Relaxed point defects in SiB3 (Imma)

Each is one defect in a periodic cell, named by the atoms that it adds and removes. Nearby atoms may have rearranged, and its site needn't be the most stable one. Unless it was free, the lattice is the bulk crystal's, which may come from another functional.

Al in place of one Si atom (AlB96Si31, charge -1), loosely relaxed in r2SCAN:
128
Lattice="8.3643 0 6.2055 -8.3643 0 6.2055 0 -12.5546 0" pbc="T T T"
Al 0.003 -10.678 0.027
Si -0.001 -8.233 0.01
B 0 -7.206 1.697
B 0.001 -5.406 1.678
B -0.003 -0.883 1.713
B -0.003 -11.651 1.769
B -1.464 -6.297 2.129
B 1.463 -6.299 2.131
B -1.463 -12.549 2.17
B 1.458 -12.55 2.168
Si -1.937 -3.144 2.708
Si 1.935 -3.145 2.707
B 0.924 -11.164 3.148
B -0.928 -7.693 3.108
B 0.924 -7.692 3.11
B -0.929 -4.867 3.079
B 0.928 -4.866 3.082
Si -4.177 -4.326 3.111
Si 4.186 -4.326 3.112
Si -4.192 -1.941 3.12
Si 4.177 -1.94 3.12
B -0.934 -1.431 3.113
B 0.929 -1.429 3.111
B -0.926 -11.165 3.15
Si -1.93 -9.423 3.496
Si 1.928 -9.426 3.492
B -1.462 -6.256 4.058
B 1.458 -6.257 4.06
B -1.467 -0.035 4.094
B 1.465 -0.037 4.093
B -0.003 -7.149 4.515
B -0.002 -5.344 4.485
B -0.001 -0.952 4.513
B 0 -11.704 4.55
B -4.194 -11.679 4.791
B 4.195 -11.679 4.791
B -4.173 -7.133 4.773
B 4.167 -7.133 4.772
B -4.179 -5.332 4.81
B 4.174 -5.333 4.81
B -4.193 -0.931 4.82
B 4.193 -0.931 4.82
B 5.635 -6.252 5.231
B -5.639 -6.249 5.233
B -2.715 -6.246 5.232
B 2.711 -6.245 5.234
B -5.658 -0.017 5.236
B 5.657 -0.018 5.239
B -2.731 -0.022 5.253
B 2.73 -0.021 5.25
Si -6.133 -9.363 5.829
Si -2.257 -9.414 5.802
Si 2.254 -9.413 5.805
Si 6.135 -9.368 5.831
B -5.139 -11.126 6.192
B -3.27 -11.136 6.192
B 3.268 -11.137 6.189
B 5.137 -11.125 6.195
Si 0.004 -10.607 6.224
Si -0.007 -8.226 6.219
B -5.091 -7.689 6.171
B -3.249 -7.677 6.177
B 3.246 -7.679 6.178
B 5.088 -7.689 6.168
B -5.108 -4.858 6.218
B -3.249 -4.857 6.214
B 3.248 -4.858 6.217
B 5.107 -4.859 6.215
Si 0.005 -4.338 6.184
Si -0.006 -1.963 6.195
B -5.124 -1.408 6.223
B -3.269 -1.412 6.225
B 3.265 -1.413 6.223
B 5.12 -1.407 6.227
Si -6.121 -3.137 6.607
Si -2.253 -3.134 6.597
Si 2.252 -3.133 6.599
Si 6.118 -3.138 6.606
B -5.659 -12.532 7.181
B -2.732 -12.534 7.165
B 2.726 -12.533 7.162
B 5.654 -12.533 7.184
B -5.64 -6.295 7.161
B -2.715 -6.292 7.163
B 2.715 -6.292 7.165
B 5.639 -6.298 7.159
B -4.196 -11.616 7.596
B 4.19 -11.615 7.596
B -4.177 -7.207 7.584
B 4.177 -7.208 7.584
B -4.178 -5.403 7.618
B 4.18 -5.404 7.617
B -4.194 -0.866 7.626
B 4.187 -0.866 7.627
B -0.003 -11.628 7.905
B 0 -7.215 7.919
B 0.001 -5.409 7.883
B -0.003 -0.879 7.876
B -1.468 -12.541 8.327
B 1.463 -12.543 8.325
B -1.462 -6.297 8.339
B 1.461 -6.299 8.342
Si -1.937 -3.143 8.897
Si 1.934 -3.144 8.897
B -0.928 -11.157 9.31
B 0.927 -11.156 9.308
Si -4.172 -10.602 9.295
Si 4.181 -10.602 9.295
Si -4.186 -8.221 9.284
Si 4.171 -8.221 9.284
B -0.928 -7.69 9.328
B 0.925 -7.689 9.33
B -0.929 -4.863 9.282
B 0.928 -4.862 9.284
B -0.933 -1.424 9.275
B 0.928 -1.423 9.273
Si -1.927 -9.422 9.731
Si 1.925 -9.423 9.723
B -1.465 -6.25 10.267
B 1.461 -6.252 10.269
B -1.461 -0.031 10.253
B 1.459 -0.032 10.251
B 0 -11.708 10.688
B -0.003 -7.134 10.738
B -0.002 -5.335 10.69
B -0.001 -0.945 10.677
Si 0.004 -4.324 12.39
Si -0.007 -1.932 12.396

Al in place of one Si atom (AlB96Si31, charge +1), loosely relaxed in r2SCAN:
128
Lattice="8.3643 0 6.2055 -8.3643 0 6.2055 0 -12.5546 0" pbc="T T T"
Al 0.013 -10.557 0.015
Si -0.008 -8.16 0.018
B 0.001 -7.188 1.717
B 0.002 -5.4 1.687
B -0.001 -0.928 1.702
B 0 -11.771 1.793
B -1.467 -6.289 2.137
B 1.469 -6.292 2.139
B -1.481 -0.017 2.15
B 1.479 -0.02 2.15
Si -1.949 -3.153 2.708
Si 1.947 -3.154 2.705
B -0.941 -11.138 3.106
B 0.938 -11.138 3.104
B -0.928 -7.684 3.114
B 0.927 -7.684 3.117
B -0.929 -4.861 3.086
B 0.93 -4.861 3.089
Si -4.182 -4.333 3.116
Si 4.19 -4.333 3.116
Si -4.198 -1.948 3.119
Si 4.188 -1.947 3.119
B -0.942 -1.447 3.117
B 0.941 -1.447 3.116
Si -1.936 -9.408 3.493
Si 1.935 -9.41 3.495
B 1.461 -6.252 4.065
B -1.463 -6.25 4.062
B -1.477 -0.022 4.074
B 1.477 -0.025 4.075
B 0 -11.679 4.521
B -0.002 -7.143 4.52
B -0.001 -5.341 4.486
B -0.002 -0.899 4.483
B -4.198 -11.679 4.791
B 4.2 -11.679 4.791
B -4.173 -7.133 4.776
B 4.17 -7.134 4.776
B -4.179 -5.334 4.812
B 4.176 -5.335 4.812
B -4.184 -0.931 4.817
B 4.184 -0.931 4.817
B -5.64 -6.248 5.237
B -2.713 -6.246 5.233
B 2.712 -6.246 5.236
B 5.638 -6.249 5.234
B -2.731 -0.013 5.248
B 2.731 -0.011 5.248
B -5.648 -0.025 5.254
B 5.648 -0.027 5.256
Si -2.253 -9.415 5.801
Si 2.253 -9.414 5.803
Si -6.111 -9.363 5.854
Si 6.114 -9.369 5.856
B -5.131 -11.131 6.198
B -3.268 -11.129 6.192
B 3.27 -11.13 6.191
B 5.131 -11.131 6.2
Si 0.005 -10.58 6.221
Si -0.006 -8.206 6.221
B -5.087 -7.68 6.178
B -3.243 -7.677 6.177
B 3.243 -7.68 6.179
B 5.088 -7.68 6.175
B -5.105 -4.86 6.22
B -3.247 -4.857 6.212
B 3.248 -4.859 6.215
B 5.106 -4.859 6.217
Si 0.008 -4.343 6.186
Si -0.006 -1.958 6.195
B -5.106 -1.42 6.224
B -3.255 -1.408 6.221
B 3.253 -1.409 6.22
B 5.104 -1.419 6.226
Si -6.107 -3.139 6.615
Si -2.251 -3.133 6.583
Si 2.251 -3.132 6.589
Si 6.106 -3.141 6.607
B -5.643 -12.543 7.169
B -2.726 -12.529 7.162
B 2.724 -12.527 7.162
B 5.642 -12.545 7.17
B -5.636 -6.292 7.168
B -2.71 -6.291 7.162
B 2.712 -6.291 7.164
B 5.639 -6.294 7.165
B -4.191 -11.617 7.6
B 4.19 -11.617 7.601
B -4.169 -7.205 7.585
B 4.172 -7.206 7.585
B -4.172 -5.4 7.62
B 4.176 -5.401 7.62
B -4.178 -0.869 7.628
B 4.175 -0.87 7.629
B 0 -11.616 7.925
B 0.002 -7.216 7.924
B 0.003 -5.411 7.888
B 0 -0.839 7.897
B -1.47 -12.536 8.339
B 1.469 -12.537 8.339
B -1.461 -6.297 8.34
B 1.464 -6.299 8.343
Si -1.939 -3.151 8.888
Si 1.939 -3.152 8.884
B -0.933 -11.142 9.339
B 0.934 -11.141 9.338
Si -4.162 -10.598 9.3
Si 4.174 -10.598 9.3
Si -4.184 -8.21 9.285
Si 4.179 -8.212 9.285
B -0.927 -7.687 9.332
B 0.928 -7.686 9.334
B -0.928 -4.862 9.281
B 0.93 -4.861 9.284
B -0.94 -1.441 9.273
B 0.938 -1.44 9.271
Si -1.923 -9.411 9.74
Si 1.922 -9.411 9.74
B -1.468 -6.246 10.266
B 1.467 -6.248 10.269
B -1.472 -0.051 10.267
B 1.472 -0.053 10.268
B 0 -11.815 10.67
B -0.002 -7.121 10.728
B -0.001 -5.331 10.686
B 0 -0.985 10.68
Si 0.007 -4.351 12.393
Si -0.006 -1.989 12.395

Al in place of one Si atom (AlB96Si31, atomic moments summing to 0.6 μB), relaxed in r2SCAN:
128
Lattice="8.3643 0 6.2055 -8.3643 0 6.2055 0 -12.5546 0" pbc="T T T"
Al 0.006 -10.604 0.019
Si -0.006 -8.187 0.013
B 0 -7.197 1.709
B 0.001 -5.404 1.683
B -0.003 -0.909 1.702
B -0.002 -11.718 1.773
B -1.466 -6.294 2.133
B 1.466 -6.296 2.136
B -1.472 -0.007 2.156
B 1.468 -0.008 2.154
Si -1.944 -3.148 2.709
Si 1.94 -3.149 2.707
B -0.934 -11.151 3.122
B 0.931 -11.15 3.12
B -0.929 -7.688 3.112
B 0.925 -7.688 3.115
B -0.93 -4.864 3.083
B 0.928 -4.864 3.085
Si -4.18 -4.33 3.113
Si 4.187 -4.329 3.114
Si -4.195 -1.943 3.12
Si 4.182 -1.942 3.12
B -0.938 -1.438 3.11
B 0.934 -1.437 3.108
Si -1.933 -9.416 3.492
Si 1.931 -9.418 3.497
B -1.463 -6.253 4.061
B 1.459 -6.254 4.063
B -1.471 -0.028 4.079
B 1.469 -0.03 4.078
B 0 -11.69 4.53
B -0.003 -7.145 4.518
B -0.002 -5.341 4.486
B -0.001 -0.929 4.497
B -4.195 -11.679 4.79
B 4.196 -11.679 4.791
B -4.174 -7.134 4.774
B 4.168 -7.134 4.774
B -4.18 -5.334 4.81
B 4.175 -5.334 4.81
B -4.188 -0.931 4.818
B 4.187 -0.931 4.818
B 5.636 -6.251 5.232
B -5.64 -6.249 5.235
B -2.715 -6.247 5.232
B 2.711 -6.245 5.235
B -5.652 -0.022 5.245
B -2.73 -0.017 5.248
B 2.728 -0.016 5.247
B 5.651 -0.024 5.247
Si -6.119 -9.366 5.842
Si -2.254 -9.415 5.802
Si 2.252 -9.414 5.797
Si 6.117 -9.368 5.839
B -5.133 -11.13 6.194
B -3.268 -11.134 6.191
B 3.266 -11.135 6.189
B 5.131 -11.129 6.197
Si 0.004 -10.599 6.222
Si -0.007 -8.217 6.219
B -5.089 -7.684 6.175
B -3.246 -7.678 6.176
B 3.243 -7.68 6.179
B 5.087 -7.684 6.172
B -5.107 -4.86 6.219
B -3.249 -4.857 6.213
B 3.248 -4.858 6.215
B 5.106 -4.859 6.216
Si 0.005 -4.337 6.185
Si -0.006 -1.95 6.192
B -5.114 -1.415 6.223
B -3.26 -1.409 6.223
B 3.256 -1.411 6.221
B 5.11 -1.414 6.226
Si -6.113 -3.138 6.608
Si -2.252 -3.134 6.592
Si 2.251 -3.133 6.595
Si 6.11 -3.14 6.605
B -5.65 -12.538 7.173
B -2.727 -12.531 7.165
B 2.723 -12.53 7.163
B 5.646 -12.539 7.175
B -5.638 -6.295 7.165
B -2.713 -6.292 7.162
B 2.713 -6.291 7.164
B 5.638 -6.296 7.162
B -4.192 -11.616 7.598
B 4.187 -11.617 7.598
B -4.173 -7.207 7.585
B 4.173 -7.207 7.585
B -4.175 -5.403 7.619
B 4.177 -5.403 7.619
B -4.185 -0.868 7.627
B 4.179 -0.868 7.627
B -0.002 -11.621 7.918
B 0 -7.214 7.92
B 0.001 -5.408 7.884
B -0.003 -0.863 7.886
B -1.469 -12.539 8.336
B 1.465 -12.541 8.335
B -1.462 -6.296 8.339
B 1.461 -6.298 8.341
Si -1.939 -3.147 8.892
Si 1.936 -3.148 8.889
B -0.931 -11.151 9.331
B 0.93 -11.15 9.328
Si -4.168 -10.602 9.297
Si 4.176 -10.602 9.297
Si -4.185 -8.216 9.285
Si 4.173 -8.217 9.285
B -0.929 -7.688 9.328
B 0.925 -7.687 9.33
B -0.929 -4.862 9.282
B 0.928 -4.861 9.284
B -0.936 -1.433 9.275
B 0.932 -1.433 9.273
Si -1.925 -9.416 9.738
Si 1.923 -9.417 9.735
B 1.463 -6.25 10.268
B -1.467 -6.248 10.266
B -1.468 -0.045 10.263
B 1.466 -0.047 10.262
B 0 -11.772 10.684
B -0.003 -7.128 10.73
B -0.002 -5.333 10.688
B -0.001 -0.971 10.681
Si 0.005 -4.34 12.392
Si -0.007 -1.963 12.395

Al in place of one Si atom (AlB96Si31, charge +3), loosely relaxed in r2SCAN:
128
Lattice="8.3643 0 6.2055 -8.3643 0 6.2055 0 -12.5546 0" pbc="T T T"
B -0.014 -11.606 1.706
B -0.015 -7.231 1.712
B 0.014 -5.423 1.675
B 0.013 -0.861 1.668
B -1.469 -12.539 2.124
B 1.471 -12.503 2.137
B -1.468 -6.296 2.129
B 1.468 -6.339 2.146
Si -1.906 -3.146 2.685
Si 1.944 -3.145 2.711
B 0.82 -11.172 3.133
B -0.968 -11.145 3.111
Si -4.163 -10.62 3.091
B -0.969 -7.694 3.113
B 0.823 -7.676 3.142
B -0.909 -4.884 3.076
B 0.947 -4.887 3.087
Si -4.19 -4.335 3.125
Si 4.194 -4.335 3.119
Si -4.179 -1.954 3.122
Si 4.181 -1.95 3.117
B -0.904 -1.392 3.069
B 0.945 -1.394 3.079
Si -1.955 -9.417 3.489
Al 2.109 -9.399 3.869
B 1.47 -12.544 4.078
B 1.462 -6.295 4.082
B -1.488 -6.249 4.055
B -1.487 -0.033 4.055
B -0.043 -11.672 4.537
B -0.048 -7.163 4.538
B -0.003 -5.354 4.495
B -0.003 -0.929 4.492
B -4.18 -11.679 4.783
B 4.197 -11.675 4.788
B -4.186 -7.162 4.785
B 4.193 -7.167 4.788
B 4.181 -5.358 4.806
B -4.196 -5.349 4.818
B -4.192 -0.936 4.815
B 4.185 -0.928 4.805
B -5.651 -6.264 5.247
B -2.728 -6.257 5.241
B 2.723 -6.273 5.249
B 5.657 -6.261 5.241
B -5.647 -0.021 5.241
B -2.724 -0.028 5.24
B 2.727 -0.012 5.247
B 5.659 -0.026 5.24
Si -2.272 -9.421 5.791
Si 6.108 -9.422 5.806
Si -6.118 -9.421 6.145
B -5.099 -11.151 6.179
B -3.243 -11.15 6.189
B 3.27 -11.157 6.191
B 5.125 -11.151 6.197
Si -0.065 -10.621 6.224
Si 8.334 -10.612 6.199
Si -0.079 -8.215 6.223
Si 8.316 -8.221 6.204
B -5.102 -7.691 6.183
B -3.245 -7.688 6.187
B 3.268 -7.685 6.191
B 5.124 -7.689 6.197
B -5.117 -4.873 6.23
B -3.263 -4.864 6.222
B 3.26 -4.865 6.213
B 5.115 -4.861 6.209
Si -8.333 -4.34 6.185
Si 0.007 -4.33 6.187
Si -0.003 -1.955 6.185
B -5.116 -1.413 6.225
B -3.26 -1.418 6.222
B 3.26 -1.421 6.211
B 5.117 -1.422 6.207
Si 2.231 -9.424 6.556
Si -6.11 -3.141 6.61
Si -2.26 -3.142 6.607
Si 2.253 -3.142 6.583
Si 6.132 -3.142 6.577
B 2.729 -12.552 7.168
B 5.653 -12.552 7.155
B -5.643 -12.528 7.17
B -2.715 -12.543 7.164
B -5.644 -6.311 7.176
B -2.715 -6.296 7.162
B 2.726 -6.288 7.168
B 5.652 -6.289 7.159
B -4.168 -11.612 7.6
B 4.202 -11.646 7.602
B -4.166 -7.227 7.6
B 4.202 -7.195 7.602
B -4.185 -5.413 7.629
B 4.194 -5.393 7.622
B -4.186 -0.871 7.628
B 4.194 -0.892 7.62
B -0.004 -11.65 7.91
B -0.006 -7.192 7.913
B 0.002 -5.393 7.888
B 0.001 -0.89 7.883
B -1.461 -12.549 8.347
B -1.462 -6.288 8.346
B 1.468 -6.287 8.334
B 1.47 0.001 8.33
Si 1.943 -9.419 8.944
Si -1.93 -3.141 8.914
Si 1.932 -3.144 8.904
B -0.905 -11.157 9.317
B 0.942 -11.154 9.306
Si -4.041 -10.596 9.294
Si -4.02 -8.238 9.293
Si 4.187 -8.22 9.297
B -0.912 -7.684 9.316
B 0.94 -7.686 9.309
B -0.921 -4.865 9.299
B 0.936 -4.867 9.292
B -0.918 -1.422 9.297
B 0.938 -1.419 9.286
Si -1.88 -9.424 9.721
B -1.454 -6.261 10.275
B 1.477 -6.27 10.262
B -1.448 -0.022 10.275
B 1.481 -0.018 10.257
B 0.028 -11.682 10.713
B 0.02 -7.161 10.714
B 0.016 -5.354 10.697
B 0.021 -0.932 10.694
Si 0.027 -1.947 12.386

Al in place of one Si atom (AlB96Si31, charge +2, atomic moments summing to 0.6 μB), loosely relaxed in r2SCAN:
128
Lattice="8.3643 0 6.2055 -8.3643 0 6.2055 0 -12.5546 0" pbc="T T T"
B -0.007 -11.624 1.713
B -0.007 -7.213 1.715
B 0.007 -5.407 1.681
B 0.005 -0.877 1.678
B -1.466 -12.545 2.134
B 1.466 -12.531 2.14
B -1.466 -6.291 2.135
B 1.465 -6.31 2.144
Si -1.925 -3.144 2.682
Si 1.936 -3.144 2.699
B -0.948 -11.154 3.118
B 0.865 -11.185 3.137
Si -4.15 -10.625 3.098
Si -4.164 -8.213 3.097
B -0.95 -7.684 3.117
B 0.866 -7.659 3.14
B -0.921 -4.868 3.083
B 0.936 -4.869 3.091
Si -4.184 -4.33 3.123
Si 4.189 -4.341 3.122
Si -4.185 -1.958 3.122
Si 4.178 -1.944 3.122
B -0.919 -1.412 3.081
B 0.934 -1.413 3.087
Si -1.933 -9.418 3.502
Al 2.04 -9.415 3.531
B 1.459 -6.267 4.081
B -1.478 -6.248 4.063
B -1.476 -0.034 4.064
B 1.463 -0.019 4.079
B -0.023 -11.69 4.534
B -0.027 -7.147 4.533
B -0.006 -5.341 4.497
B -0.005 -0.943 4.496
B -4.175 -11.685 4.785
B 4.19 -11.673 4.793
B -4.18 -7.155 4.785
B 4.188 -7.167 4.792
B 4.181 -5.358 4.813
B -4.187 -5.345 4.817
B -4.185 -0.94 4.816
B 4.183 -0.927 4.813
B -5.646 -6.256 5.243
B -2.722 -6.255 5.244
B 5.653 -6.261 5.242
B -5.643 -0.027 5.24
B -2.72 -0.03 5.245
B 5.654 -0.025 5.243
B 2.719 -6.268 5.251
B 2.722 -0.015 5.25
Si -2.256 -9.421 5.803
Si 6.108 -9.421 5.806
Si -6.12 -9.421 6.072
B -5.101 -11.154 6.175
B 3.263 -11.152 6.198
B 5.122 -11.152 6.2
B -3.243 -11.148 6.19
Si -0.031 -10.62 6.219
Si 8.335 -10.62 6.207
Si -0.043 -8.217 6.217
Si 8.321 -8.214 6.209
B -5.104 -7.686 6.177
B -3.245 -7.691 6.187
B 3.261 -7.688 6.198
B 5.121 -7.686 6.199
B -5.111 -4.868 6.227
B -3.259 -4.864 6.224
B 3.261 -4.864 6.219
B 5.115 -4.861 6.212
Si 0.006 -4.329 6.192
Si -0.004 -1.956 6.193
B -5.112 -1.417 6.224
B -3.258 -1.419 6.225
B 3.26 -1.422 6.218
B 5.115 -1.421 6.213
Si 2.248 -9.421 6.586
Si -6.109 -3.141 6.608
Si -2.258 -3.142 6.613
Si 2.257 -3.142 6.6
Si 6.121 -3.142 6.59
B 2.729 -12.553 7.174
B 5.653 -12.553 7.163
B -5.645 -12.537 7.171
B -2.716 -12.542 7.167
B -5.646 -6.302 7.174
B -2.716 -6.299 7.165
B 2.728 -6.286 7.174
B 5.653 -6.287 7.163
B -4.173 -11.613 7.599
B 4.201 -11.646 7.604
B -4.172 -7.227 7.599
B 4.201 -7.194 7.604
B -4.183 -5.413 7.628
B 4.195 -5.393 7.625
B -4.185 -0.872 7.628
B 4.193 -0.892 7.625
B -0.004 -11.646 7.912
B -0.004 -7.195 7.913
B -0.001 -5.396 7.889
B -0.002 -0.888 7.888
B -1.462 -12.545 8.35
B -1.462 -6.293 8.348
B 1.467 -6.287 8.337
B 1.467 0.001 8.335
Si 1.943 -9.418 8.944
Si -1.929 -3.142 8.916
Si 1.932 -3.144 8.908
B -0.909 -11.151 9.321
B 0.938 -11.157 9.315
Si -4.057 -10.599 9.302
Si -4.054 -8.238 9.301
B -0.913 -7.689 9.319
B 0.937 -7.682 9.316
B -0.924 -4.867 9.299
B 0.933 -4.864 9.292
B -0.923 -1.42 9.3
B 0.933 -1.421 9.29
Si -1.891 -9.422 9.714
B -1.456 -6.262 10.276
B 1.474 -6.265 10.265
B -1.453 -0.02 10.277
B 1.477 -0.022 10.262
B 0.022 -11.685 10.718
B 0.017 -7.157 10.717
B 0.012 -5.352 10.699
B 0.014 -0.933 10.698
Si 0.021 -4.338 12.391
Si 0.012 -1.947 12.39

Be in place of one B atom (B95BeSi32, charge -1), loosely relaxed in r2SCAN:
128
Lattice="8.3643 0 6.2055 -8.3643 0 6.2055 0 -12.5546 0" pbc="T T T"
Si 0.001 -8.245 0.019
B -0.023 -11.652 1.686
B 0.003 -7.21 1.712
B 0.003 -5.403 1.686
B -0.021 -0.888 1.672
B -1.48 -12.539 2.125
B -1.456 -6.295 2.146
B 1.464 -6.288 2.139
B 1.44 -0.021 2.095
Si -1.926 -3.139 2.704
Si 1.925 -3.139 2.702
B -0.937 -11.159 3.103
Be 1.026 -11.032 3.082
Si 3.956 -10.652 3.07
Si -4.136 -10.616 3.079
B -0.923 -7.692 3.121
B 0.924 -7.663 3.119
B -0.925 -4.863 3.091
B 0.929 -4.858 3.092
Si -4.177 -4.335 3.127
Si 4.193 -4.336 3.122
Si -4.169 -1.94 3.109
Si 4.154 -1.947 3.111
B -0.946 -1.416 3.085
B 0.92 -1.415 3.079
Si -1.917 -9.429 3.497
Si 2.117 -9.234 3.514
B -1.46 -6.258 4.069
B 1.465 -6.246 4.078
B -1.471 -0.017 4.067
B 1.446 -0.048 4.077
B -0.005 -11.697 4.516
B 0.002 -7.146 4.528
B 0 -5.338 4.499
B -0.012 -0.942 4.487
B -4.183 -11.692 4.775
B 4.156 -11.695 4.775
B -4.182 -7.152 4.792
B 4.209 -7.131 4.8
B -4.18 -5.346 4.823
B 4.195 -5.336 4.826
B -4.179 -0.943 4.805
B 4.17 -0.942 4.812
B -2.718 -6.26 5.242
B 2.733 -6.253 5.248
B -5.648 -0.034 5.218
B -2.724 -0.027 5.239
B 2.702 -0.043 5.245
B 5.63 -0.02 5.224
B -5.64 -6.26 5.25
B 5.661 -6.245 5.258
Si -6.121 -9.423 5.803
Si -2.251 -9.422 5.805
Si 2.27 -9.397 5.832
Si 6.112 -9.416 5.789
B -5.124 -11.159 6.17
B 3.24 -11.151 6.182
B -3.267 -11.147 6.187
B 5.097 -11.143 6.172
Si -0.007 -10.631 6.201
Si 8.345 -10.63 6.218
Si 0.007 -8.24 6.222
B -5.106 -7.7 6.2
B -3.251 -7.694 6.191
B 3.275 -7.679 6.209
B 5.123 -7.683 6.202
B -5.105 -4.871 6.23
B -3.249 -4.868 6.226
B 3.262 -4.861 6.23
B 5.12 -4.856 6.233
Si 0.005 -4.332 6.195
Si -0.017 -1.941 6.184
B -5.111 -1.431 6.198
B -3.256 -1.419 6.216
B 3.249 -1.423 6.222
B 5.105 -1.414 6.213
Si -6.112 -3.148 6.601
Si -2.251 -3.145 6.608
Si 2.249 -3.143 6.61
Si 6.114 -3.136 6.601
B -5.664 -0.011 7.136
B -2.736 -12.537 7.17
B 2.711 -12.541 7.169
B 5.633 -12.538 7.157
B -5.637 -6.302 7.179
B -2.711 -6.303 7.171
B 2.733 -6.29 7.182
B 5.656 -6.289 7.181
B -4.212 -11.636 7.579
B 4.175 -11.622 7.584
B -4.171 -7.218 7.607
B 4.196 -7.202 7.611
B -4.173 -5.414 7.631
B 4.193 -5.399 7.635
B -4.197 -0.882 7.61
B 4.177 -0.873 7.617
B -0.007 -11.614 7.913
B 0.01 -7.218 7.923
B 0.009 -5.413 7.892
B -0.012 -0.866 7.881
B -1.474 -12.526 8.338
B 1.452 -12.534 8.338
B -1.453 -6.305 8.348
B 1.472 -6.3 8.351
Si -1.93 -3.14 8.908
Si 1.924 -3.137 8.907
B -0.943 -11.127 9.315
B 0.921 -11.136 9.315
Si -4.104 -8.216 9.318
Si 4.174 -8.229 9.301
B -0.91 -7.699 9.335
B 0.936 -7.691 9.333
B -0.922 -4.868 9.294
B 0.936 -4.866 9.297
B -0.94 -1.409 9.285
B 0.915 -1.412 9.283
Si -1.95 -9.393 9.691
Si 1.934 -9.416 9.71
B -1.452 -6.258 10.279
B 1.47 -6.258 10.28
B -1.473 -0.012 10.261
B 1.453 -0.021 10.259
B -0.007 -11.677 10.713
B 0.009 -7.148 10.737
B 0.007 -5.345 10.701
B -0.011 -0.929 10.689
Si 0.007 -4.332 12.393
Si -0.02 -1.945 12.386

Be in place of one B atom (B95BeSi32, charge +1), loosely relaxed in r2SCAN:
128
Lattice="8.3643 0 6.2055 -8.3643 0 6.2055 0 -12.5546 0" pbc="T T T"
Si 0.022 -10.6 0.025
B 0.111 -11.579 1.737
B -0.001 -7.221 1.714
B 0.004 -5.415 1.681
B 0.126 -0.892 1.693
B -1.364 -12.531 2.106
B -1.462 -6.299 2.137
B 1.462 -6.31 2.139
Be 1.737 -12.515 2.325
Si 1.932 -3.159 2.723
Si -1.902 -3.136 2.692
B -0.894 -11.134 3.14
Si 4.133 -10.589 3.095
B -0.933 -7.691 3.121
B 0.922 -7.69 3.128
B -0.925 -4.868 3.082
B 0.93 -4.877 3.086
Si 4.179 -4.35 3.117
Si -4.178 -4.344 3.121
Si -4.141 -1.969 3.084
Si 4.119 -1.969 3.125
B -0.877 -1.429 3.099
B 0.922 -11.095 3.215
B 0.945 -1.451 3.176
Si -1.918 -9.417 3.505
Si 1.921 -9.392 3.553
B -1.468 -6.254 4.067
B 1.459 -6.261 4.074
B -1.433 -0.027 4.07
B 1.439 -0.026 4.179
B -0.008 -7.147 4.525
B -0.003 -5.343 4.491
B -0.008 -0.951 4.542
B -0.012 -11.678 4.576
B -4.158 -11.686 4.727
B 4.185 -11.689 4.785
B -4.187 -7.146 4.785
B 4.178 -7.146 4.793
B -4.188 -5.344 4.819
B 4.181 -5.342 4.821
B -4.161 -0.956 4.761
B 4.183 -0.929 4.814
B -5.632 -0.031 5.119
B -5.652 -6.259 5.237
B -2.724 -6.257 5.24
B 2.716 -6.254 5.248
B 5.643 -6.257 5.241
B 5.651 -0.022 5.233
B -2.752 -0.031 5.259
B 2.737 -0.018 5.291
Si -6.136 -9.389 5.759
Si -2.268 -9.414 5.803
Si 2.265 -9.41 5.848
Si 6.116 -9.414 5.801
B -5.129 -11.105 6.08
B -5.135 -1.471 6.123
B -3.285 -11.133 6.175
B 3.278 -11.139 6.205
B 5.131 -11.141 6.178
Si -0.025 -10.597 6.246
Si -0.008 -8.213 6.228
Si 8.343 -8.221 6.214
B -5.114 -7.697 6.181
B -3.261 -7.691 6.185
B 3.255 -7.683 6.205
B 5.11 -7.687 6.193
B -5.117 -4.874 6.225
B -3.263 -4.868 6.225
B 3.253 -4.86 6.225
B 5.114 -4.861 6.222
Si 0.009 -4.335 6.191
Si -8.352 -1.954 6.198
Si -0.034 -1.96 6.21
B -3.288 -1.435 6.216
B 3.277 -1.42 6.232
B 5.131 -1.418 6.206
Si -6.136 -3.167 6.601
Si -2.271 -3.147 6.616
Si 2.254 -3.129 6.601
Si 6.134 -3.139 6.589
B -5.619 -12.547 6.845
B 5.697 -12.538 7.144
B -2.797 -12.537 7.2
B 2.743 -12.535 7.191
B -5.651 -6.308 7.168
B -2.726 -6.303 7.168
B 2.72 -6.289 7.176
B 5.649 -6.294 7.17
B -4.303 -11.605 7.581
B 4.227 -11.628 7.594
B -4.19 -7.221 7.591
B 4.187 -7.2 7.598
B -4.189 -5.418 7.625
B 4.187 -5.4 7.626
B -4.305 -0.886 7.613
B 4.224 -0.873 7.622
B -0.036 -11.627 7.921
B -0.007 -7.201 7.914
B -0.006 -5.401 7.885
B -0.037 -0.874 7.891
B 1.444 -12.538 8.329
B -1.47 -6.294 8.339
B 1.458 -6.292 8.342
B -1.505 -12.536 8.369
Si -1.954 -3.136 8.916
Si 1.924 -3.135 8.904
B -0.942 -11.142 9.336
B 0.907 -11.138 9.31
Si 4.23 -10.594 9.261
Si -4.194 -8.217 9.296
Si 4.176 -8.208 9.29
B -0.937 -7.69 9.314
B 0.92 -7.684 9.312
B -0.937 -4.863 9.288
B 0.924 -4.86 9.291
B -0.946 -1.419 9.306
B 0.905 -1.421 9.281
Si -1.939 -9.415 9.704
Si 1.918 -9.414 9.668
B 1.444 -0.023 10.217
B -1.471 -6.257 10.266
B 1.456 -6.258 10.268
B -1.465 -0.021 10.279
B 0.001 -11.687 10.734
B -0.008 -7.149 10.719
B -0.009 -5.344 10.691
B -0.001 -0.934 10.703
Si -0.003 -4.343 12.389
